Relaxed point defects in Zr6C3O2 (C2/m)

Each is one defect in a periodic cell, named by the atoms that it adds and removes. Nearby atoms may have rearranged, and its site needn't be the most stable one. Unless it was free, the lattice is the bulk crystal's, which may come from another functional.

One interstitial Pd atom (C18O12PdZr36), relaxed in r2SCAN with the lattice free:
67
Lattice="0 9.9418 0 6.6935 -4.9709 5.4143 3.8145 0 -10.8239" pbc="T T T"
C 3.826 -0.009 -10.798
C 3.844 3.337 -10.778
C 3.844 6.588 -10.778
Zr 4.866 4.962 -9.552
Zr 4.76 1.693 -9.526
Zr 4.76 8.231 -9.526
O 2.887 1.645 -8.121
O 5.73 3.295 -8.11
O 5.73 6.63 -8.11
O 2.887 8.279 -8.121
Zr 6.727 -1.716 -6.693
Zr 3.81 -0.009 -6.685
Zr 6.727 1.698 -6.693
Zr 3.847 3.26 -6.701
Zr 3.847 6.665 -6.701
Zr 6.57 4.962 -6.571
C 1.954 -0.009 -5.475
C 7.643 -3.308 -5.365
C 7.652 -0.009 -5.409
C 4.787 1.649 -5.42
C 7.643 3.291 -5.365
C 4.74 4.962 -5.368
C 4.787 8.276 -5.42
Zr 5.782 -0.009 -4.164
Zr 2.884 4.962 -4.158
Zr 8.58 -1.685 -4.093
Zr 2.847 1.694 -4.142
Zr 8.58 1.668 -4.093
Zr 5.691 3.244 -4.102
Zr 8.657 4.962 -4.136
Zr 5.691 6.681 -4.102
Zr 2.847 8.23 -4.142
O 6.694 -1.656 -2.714
O 6.694 1.639 -2.714
O 0.965 1.659 -2.732
O 3.807 3.309 -2.722
O 3.807 6.616 -2.722
O 0.965 8.266 -2.732
Zr 7.697 -3.261 -1.326
Zr 4.808 -1.685 -1.336
Zr 1.828 -0.009 -1.29
Zr 7.606 -0.009 -1.264
Zr 4.808 1.668 -1.336
Zr 7.697 3.244 -1.326
Zr 1.934 3.26 -1.317
Zr 4.731 4.962 -1.292
Zr 1.934 6.664 -1.317
C 5.745 -3.308 -0.063
C 2.851 -1.634 -0.064
C 2.851 1.617 -0.064
C 5.745 3.291 -0.063
C 8.601 -1.666 -0.008
C 5.736 -0.009 -0.019
C 8.601 1.649 -0.008
C 2.869 4.962 -0.044
Zr 6.818 4.962 1.142
Zr 3.876 -0.009 1.22
Zr 3.768 3.177 1.199
Zr 3.768 6.748 1.199
Zr 6.661 -1.716 1.265
Zr 6.661 1.698 1.265
O 4.787 -1.618 2.698
O 4.787 1.601 2.698
Pd 4.787 4.962 2.698
Zr 5.805 -3.194 4.197
Zr 5.697 -0.009 4.176
Zr 5.805 3.177 4.197
